Relaxed structures from a DFT study of COS adsorbed on fluorinated monoclinic HfO2(-111), with 18.3 F per nm²

They can include metastable forms and reference structures, such as a clean host or a free molecule. Learned potentials proposed many of the starting structures, and made any amorphous part.

A slab (CF48Hf36O49S), relaxed in r2SCAN+rVV10 with the first 48 atoms held:
135
Lattice="11.8704 0 0 -4.9449 11.0328 0 0 0 28" pbc="T T F"
F 9.338 1.95 5.002
F 3.736 5.632 5
F -1.868 9.308 5
F 6.496 1.331 5.55
F 0.893 5.012 5.549
F 7.156 8.689 5.55
F 2.478 2.905 5.79
F 8.741 6.584 5.793
F 3.136 10.257 5.793
F -0.059 2.375 5.91
F 6.208 6.051 5.912
F 0.603 9.726 5.913
F 7.902 3.656 6.112
F 2.297 7.333 6.113
F -3.308 11.009 6.113
F 10.588 0.273 6.436
F 4.982 3.952 6.436
F -0.624 7.63 6.437
O 4.238 0.622 6.831
Hf 9.644 2.478 6.787
O -1.368 4.301 6.831
Hf 4.039 6.155 6.787
O 4.898 7.978 6.832
Hf -1.566 9.832 6.787
Hf 6.326 0.195 7.047
Hf 0.721 3.875 7.045
Hf 6.986 7.552 7.046
Hf 3.796 2.488 7.232
Hf -1.809 6.166 7.234
Hf 4.457 9.844 7.234
F 8.348 0.873 7.5
F 2.743 4.551 7.499
F -2.862 8.229 7.502
Hf 0.484 0.349 7.714
Hf 6.749 4.027 7.713
Hf 1.143 7.705 7.713
F 1.806 2.053 7.871
O 5.873 2.157 7.941
F 8.072 5.729 7.873
O 0.267 5.835 7.941
F 2.467 9.407 7.875
O 6.533 9.512 7.942
O -0.677 2.062 8.205
O 5.588 5.74 8.205
O -0.017 9.419 8.206
O 8.494 3.226 8.455
O 2.889 6.904 8.455
O -2.716 10.583 8.455
O 3.812 2.91 9.181
O -1.794 6.588 9.174
O 4.474 10.272 9.167
O 6.599 0.204 9.482
O 1.005 3.888 9.501
O 7.263 7.557 9.483
O 0.212 0.253 9.817
O 6.474 3.928 9.819
O 0.876 7.602 9.817
Hf 5.503 1.974 10.106
Hf -0.117 5.66 10.111
Hf 6.169 9.325 10.087
O 4.213 0.419 10.284
Hf -0.287 2.322 10.303
O -1.4 4.1 10.262
Hf 5.976 5.993 10.296
O 4.864 7.777 10.253
Hf 0.365 9.665 10.289
O 9.642 1.685 10.547
Hf 8.531 3.47 10.515
O 4.023 5.36 10.539
Hf 2.932 7.152 10.497
O -1.584 9.041 10.51
Hf -2.684 10.821 10.509
Hf 8.35 0.129 10.708
Hf 2.755 3.791 10.732
Hf -2.85 7.484 10.73
O 1.765 1.848 10.991
O 8.029 5.528 10.98
O 2.419 9.205 10.983
O 7.253 1.901 11.332
O -3.971 9.256 11.338
O 1.64 5.58 11.365
O 5.086 10.203 11.629
O 4.433 2.848 11.681
O -1.153 6.562 11.657
O 6.01 6.282 12.336
O 0.375 9.852 12.347
O -0.226 2.634 12.352
O 2.619 0.011 12.589
O 8.893 3.72 12.614
O 3.271 7.385 12.601
O 3.027 10.962 12.84
F 0.135 0.082 12.916
O 2.388 3.599 12.897
F 6.426 3.756 12.912
O -3.251 7.306 12.863
Hf 1.485 1.746 13.081
Hf 7.742 5.448 13.066
Hf 2.132 9.113 13.079
F 0.817 7.369 13.153
F 5.542 1.173 13.301
F 6.143 8.591 13.32
F -0.125 5.002 13.425
Hf 4.494 3.272 13.645
Hf 2.016 5.586 13.607
Hf 5.083 10.638 13.567
Hf 7.574 1.902 13.735
Hf -1.225 6.985 13.664
Hf -3.699 9.297 13.73
O 9.671 1.494 13.88
O 4.06 5.165 13.852
O -1.645 8.886 13.958
Hf -0.752 10.668 14.024
Hf -1.393 3.342 14.059
Hf 4.862 7.007 14.051
F 3.296 1.729 14.285
F -2.423 5.475 14.383
F 3.901 9.155 14.368
F 0.373 2.171 14.699
F 6.582 5.791 14.682
F 1.014 9.558 14.692
F 8.406 3.326 14.942
F 2.761 7.012 14.905
F -2.97 10.815 14.884
F 5.972 2.778 14.957
F 6.401 10.251 15.014
F 7.517 0.711 15.222
F 1.598 4.668 15.21
F 8.003 8.148 15.231
F -0.281 6.801 15.319
F 4.456 0.149 15.831
F 5.189 7.497 15.842
F -1.09 3.8 15.864
O 3.841 3.54 16.053
C 3.119 3.028 16.824
S 2.169 2.358 17.827

A slab (CF48Hf36O49S), relaxed in r2SCAN+rVV10 with the first 48 atoms held:
135
Lattice="11.8704 0 0 -4.9449 11.0328 0 0 0 28" pbc="T T F"
F 9.338 1.95 5.002
F 3.736 5.632 5
F -1.868 9.308 5
F 6.496 1.331 5.55
F 0.893 5.012 5.549
F 7.156 8.689 5.55
F 2.478 2.905 5.79
F 8.741 6.584 5.793
F 3.136 10.257 5.793
F -0.059 2.375 5.91
F 6.208 6.051 5.912
F 0.603 9.726 5.913
F 7.902 3.656 6.112
F 2.297 7.333 6.113
F -3.308 11.009 6.113
F 10.588 0.273 6.436
F 4.982 3.952 6.436
F -0.624 7.63 6.437
O 4.238 0.622 6.831
Hf 9.644 2.478 6.787
O -1.368 4.301 6.831
Hf 4.039 6.155 6.787
O 4.898 7.978 6.832
Hf -1.566 9.832 6.787
Hf 6.326 0.195 7.047
Hf 0.721 3.875 7.045
Hf 6.986 7.552 7.046
Hf 3.796 2.488 7.232
Hf -1.809 6.166 7.234
Hf 4.457 9.844 7.234
F 8.348 0.873 7.5
F 2.743 4.551 7.499
F -2.862 8.229 7.502
Hf 0.484 0.349 7.714
Hf 6.749 4.027 7.713
Hf 1.143 7.705 7.713
F 1.806 2.053 7.871
O 5.873 2.157 7.941
F 8.072 5.729 7.873
O 0.267 5.835 7.941
F 2.467 9.407 7.875
O 6.533 9.512 7.942
O -0.677 2.062 8.205
O 5.588 5.74 8.205
O -0.017 9.419 8.206
O 8.494 3.226 8.455
O 2.889 6.904 8.455
O -2.716 10.583 8.455
O 3.811 2.918 9.166
O -1.793 6.59 9.185
O 4.474 10.266 9.17
O 6.6 0.2 9.471
O 0.991 3.888 9.483
O 7.271 7.56 9.497
O 0.213 0.246 9.817
O 6.477 3.931 9.814
O 0.869 7.606 9.818
Hf 5.503 1.971 10.083
Hf -0.108 5.656 10.11
Hf 6.163 9.328 10.095
O 4.207 0.42 10.252
Hf -0.293 2.313 10.293
O -1.395 4.098 10.284
Hf 5.977 5.993 10.298
O 4.87 7.776 10.264
Hf 0.369 9.668 10.294
O 9.63 1.682 10.522
Hf 8.527 3.463 10.509
O 4.031 5.364 10.539
Hf 2.926 7.149 10.513
O -1.578 9.04 10.54
Hf -2.677 10.829 10.506
Hf 8.345 0.131 10.711
Hf 2.742 3.809 10.709
Hf -2.852 7.478 10.744
O 1.756 1.854 10.978
O 8.036 5.521 10.99
O 2.422 9.208 10.982
O 7.237 1.898 11.322
O 1.646 5.584 11.337
O -3.96 9.254 11.356
O 4.43 2.854 11.629
O 5.093 10.226 11.634
O -1.176 6.536 11.69
O -0.273 2.535 12.348
O 6.02 6.259 12.347
O 0.409 9.95 12.342
O 2.648 0.063 12.594
O 8.883 3.67 12.603
O 3.3 7.407 12.612
O 2.373 3.612 12.84
F 6.419 3.735 12.929
O -3.237 7.284 12.894
F 0.821 7.441 12.914
O 3.027 10.989 12.851
F 0.169 0.047 12.955
Hf 1.486 1.762 13.08
Hf 7.753 5.424 13.072
Hf 2.149 9.129 13.075
F 5.497 1.234 13.323
F -0.073 4.865 13.308
F 6.137 8.609 13.323
Hf 4.437 3.279 13.569
Hf 5.089 10.651 13.585
Hf 7.528 1.923 13.743
Hf 1.953 5.58 13.739
Hf -1.127 6.966 13.652
Hf -3.676 9.268 13.691
O 4.048 5.16 13.908
O -1.597 8.852 13.886
O 9.604 1.49 13.981
Hf -1.405 3.303 14.025
Hf 4.869 6.995 14.046
Hf -0.75 10.675 14.023
F -2.319 5.415 14.29
F 3.247 1.815 14.378
F 3.891 9.188 14.381
F 0.343 2.148 14.69
F 6.627 5.812 14.692
F 0.982 9.462 14.682
F 8.298 3.402 14.918
F 2.798 7.026 14.929
F -2.9 10.73 14.888
F 5.759 2.889 15.019
F 0.361 6.476 14.957
F 6.346 10.306 15.059
F 7.348 0.773 15.238
F 1.871 4.391 15.223
F 7.892 8.204 15.223
F 4.495 0.118 15.826
F -1.091 3.853 15.815
F 5.199 7.505 15.835
O -1.733 7.194 16.113
C -2.434 6.634 16.868
S 8.509 5.901 17.849

A slab (CF48Hf36O49S), relaxed in r2SCAN+rVV10 with the first 48 atoms held:
135
Lattice="11.8704 0 0 -4.9449 11.0328 0 0 0 28" pbc="T T F"
F 9.338 1.95 5.002
F 3.736 5.632 5
F -1.868 9.308 5
F 6.496 1.331 5.55
F 0.893 5.012 5.549
F 7.156 8.689 5.55
F 2.478 2.905 5.79
F 8.741 6.584 5.793
F 3.136 10.257 5.793
F -0.059 2.375 5.91
F 6.208 6.051 5.912
F 0.603 9.726 5.913
F 7.902 3.656 6.112
F 2.297 7.333 6.113
F -3.308 11.009 6.113
F 10.588 0.273 6.436
F 4.982 3.952 6.436
F -0.624 7.63 6.437
O 4.238 0.622 6.831
Hf 9.644 2.478 6.787
O -1.368 4.301 6.831
Hf 4.039 6.155 6.787
O 4.898 7.978 6.832
Hf -1.566 9.832 6.787
Hf 6.326 0.195 7.047
Hf 0.721 3.875 7.045
Hf 6.986 7.552 7.046
Hf 3.796 2.488 7.232
Hf -1.809 6.166 7.234
Hf 4.457 9.844 7.234
F 8.348 0.873 7.5
F 2.743 4.551 7.499
F -2.862 8.229 7.502
Hf 0.484 0.349 7.714
Hf 6.749 4.027 7.713
Hf 1.143 7.705 7.713
F 1.806 2.053 7.871
O 5.873 2.157 7.941
F 8.072 5.729 7.873
O 0.267 5.835 7.941
F 2.467 9.407 7.875
O 6.533 9.512 7.942
O -0.677 2.062 8.205
O 5.588 5.74 8.205
O -0.017 9.419 8.206
O 8.494 3.226 8.455
O 2.889 6.904 8.455
O -2.716 10.583 8.455
O 3.811 2.912 9.175
O -1.794 6.59 9.171
O 4.472 10.271 9.171
O 6.6 0.204 9.48
O 1 3.881 9.484
O 7.26 7.556 9.476
O 0.211 0.252 9.816
O 6.476 3.928 9.816
O 0.872 7.604 9.816
Hf 5.503 1.973 10.094
Hf -0.103 5.65 10.09
Hf 6.164 9.327 10.087
O 4.211 0.42 10.275
Hf -0.291 2.312 10.298
O -1.395 4.097 10.265
Hf 5.973 5.989 10.297
O 4.869 7.775 10.264
Hf 0.367 9.667 10.297
O 9.634 1.685 10.537
Hf 8.53 3.471 10.514
O 4.025 5.361 10.537
Hf 2.926 7.149 10.51
O -1.58 9.039 10.531
Hf -2.682 10.823 10.513
Hf 8.345 0.131 10.715
Hf 2.741 3.805 10.723
Hf -2.868 7.487 10.714
O 1.765 1.849 10.988
O 8.025 5.53 10.986
O 2.42 9.207 10.986
O 7.247 1.903 11.332
O 1.64 5.579 11.341
O -3.969 9.257 11.327
O -1.175 6.544 11.634
O 5.092 10.215 11.636
O 4.431 2.863 11.655
O -0.255 2.562 12.35
O 6.005 6.244 12.35
O 0.393 9.901 12.352
O 2.639 0.029 12.606
O 8.916 3.73 12.607
O 3.307 7.403 12.604
F 0.166 0.053 12.937
O 2.37 3.616 12.867
F 6.434 3.744 12.918
O -3.24 7.304 12.854
F 0.829 7.407 12.935
O 3.03 10.971 12.851
Hf 1.491 1.754 13.083
Hf 7.756 5.441 13.083
Hf 2.149 9.114 13.085
F 5.508 1.203 13.304
F -0.119 4.908 13.31
F 6.157 8.575 13.319
Hf 4.458 3.283 13.595
Hf -1.167 6.966 13.575
Hf 5.104 10.635 13.574
Hf 1.918 5.588 13.726
Hf 7.534 1.899 13.755
Hf -3.687 9.262 13.761
O 9.627 1.476 13.947
O 4.003 5.155 13.946
Hf -1.404 3.306 14.039
Hf 4.854 6.981 14.035
O -1.602 8.835 13.973
Hf -0.748 10.658 14.034
F 3.269 1.795 14.345
F -2.362 5.511 14.38
F 3.911 9.176 14.377
F 0.346 2.125 14.692
F 6.596 5.788 14.69
F 0.998 9.484 14.692
F 8.352 3.374 14.913
F 2.709 7.057 14.902
F -2.892 10.744 14.915
F 5.872 2.83 14.971
F 0.149 6.573 15.017
F 6.436 10.224 15.014
F 7.399 0.733 15.241
F 1.689 4.468 15.231
F 8.016 8.11 15.25
F 4.527 0.171 15.815
F -1.08 3.837 15.82
F 5.169 7.494 15.822
S 3.664 3.536 17.112
C 4.944 2.763 17.583
O 5.884 2.199 17.936

A slab (CF48Hf36O49S), relaxed in r2SCAN+rVV10 with the first 48 atoms held:
135
Lattice="11.8704 0 0 -4.9449 11.0328 0 0 0 28" pbc="T T F"
F 9.338 1.95 5.002
F 3.736 5.632 5
F -1.868 9.308 5
F 6.496 1.331 5.55
F 0.893 5.012 5.549
F 7.156 8.689 5.55
F 2.478 2.905 5.79
F 8.741 6.584 5.793
F 3.136 10.257 5.793
F -0.059 2.375 5.91
F 6.208 6.051 5.912
F 0.603 9.726 5.913
F 7.902 3.656 6.112
F 2.297 7.333 6.113
F -3.308 11.009 6.113
F 10.588 0.273 6.436
F 4.982 3.952 6.436
F -0.624 7.63 6.437
O 4.238 0.622 6.831
Hf 9.644 2.478 6.787
O -1.368 4.301 6.831
Hf 4.039 6.155 6.787
O 4.898 7.978 6.832
Hf -1.566 9.832 6.787
Hf 6.326 0.195 7.047
Hf 0.721 3.875 7.045
Hf 6.986 7.552 7.046
Hf 3.796 2.488 7.232
Hf -1.809 6.166 7.234
Hf 4.457 9.844 7.234
F 8.348 0.873 7.5
F 2.743 4.551 7.499
F -2.862 8.229 7.502
Hf 0.484 0.349 7.714
Hf 6.749 4.027 7.713
Hf 1.143 7.705 7.713
F 1.806 2.053 7.871
O 5.873 2.157 7.941
F 8.072 5.729 7.873
O 0.267 5.835 7.941
F 2.467 9.407 7.875
O 6.533 9.512 7.942
O -0.677 2.062 8.205
O 5.588 5.74 8.205
O -0.017 9.419 8.206
O 8.494 3.226 8.455
O 2.889 6.904 8.455
O -2.716 10.583 8.455
O 3.81 2.91 9.173
O -1.792 6.594 9.167
O 4.473 10.266 9.183
O 6.611 0.21 9.501
O 0.998 3.88 9.482
O 7.259 7.559 9.482
O 0.208 0.251 9.819
O 6.481 3.924 9.817
O 0.871 7.609 9.816
Hf 5.488 1.983 10.11
Hf -0.097 5.648 10.086
Hf 6.163 9.33 10.108
O 4.205 0.422 10.263
Hf -0.289 2.315 10.296
O -1.401 4.099 10.252
Hf 5.97 5.987 10.288
O 4.873 7.774 10.283
Hf 0.373 9.677 10.304
O 9.628 1.683 10.54
Hf 8.537 3.474 10.497
O 4.021 5.364 10.51
Hf 2.921 7.143 10.508
O -1.569 9.04 10.547
Hf -2.679 10.825 10.515
Hf 8.36 0.113 10.733
Hf 2.755 3.806 10.729
Hf -2.86 7.484 10.708
O 1.764 1.85 10.98
O 8.024 5.527 10.983
O 2.425 9.203 10.991
O 1.634 5.579 11.337
O -3.958 9.256 11.332
O 7.245 1.902 11.365
O -1.18 6.525 11.628
O 4.451 2.885 11.655
O 5.093 10.203 11.683
O -0.256 2.605 12.336
O 5.98 6.175 12.346
O 0.434 9.989 12.352
O 2.627 0.043 12.614
O 8.876 3.708 12.601
O 3.279 7.366 12.589
O -3.238 7.285 12.84
F 0.161 0.078 12.912
O 2.354 3.629 12.862
F 0.795 7.437 12.915
O 3.047 10.954 12.898
Hf 1.476 1.771 13.065
Hf 7.737 5.436 13.078
Hf 2.144 9.1 13.082
F 6.422 3.692 13.153
F -0.123 4.914 13.32
F 6.203 8.529 13.302
F 5.479 1.325 13.424
Hf 7.62 1.909 13.605
Hf -1.183 6.961 13.567
Hf 5.154 10.627 13.647
Hf 4.38 3.308 13.663
Hf 1.905 5.62 13.729
Hf -3.636 9.258 13.735
O 9.664 1.487 13.852
O -1.539 8.85 13.879
O 3.959 5.209 13.958
Hf 4.853 6.991 14.023
Hf -1.403 3.33 14.051
Hf -0.733 10.698 14.059
F 3.956 9.084 14.285
F 3.181 1.798 14.383
F -2.365 5.477 14.367
F 0.317 2.114 14.682
F 6.619 5.881 14.691
F 1.033 9.527 14.7
F 8.366 3.335 14.904
F 2.632 7.14 14.881
F -2.804 10.681 14.943
F 0.134 6.575 15.014
F 6.632 10.134 14.958
F 7.2 0.993 15.209
F 1.737 4.472 15.23
F 8.178 8.067 15.221
F 5.323 3.123 15.319
F -1.077 3.82 15.842
F 5.112 7.501 15.832
F 4.516 0.124 15.864
O 4.497 10.894 16.053
C 3.761 10.396 16.82
S 2.792 9.743 17.816
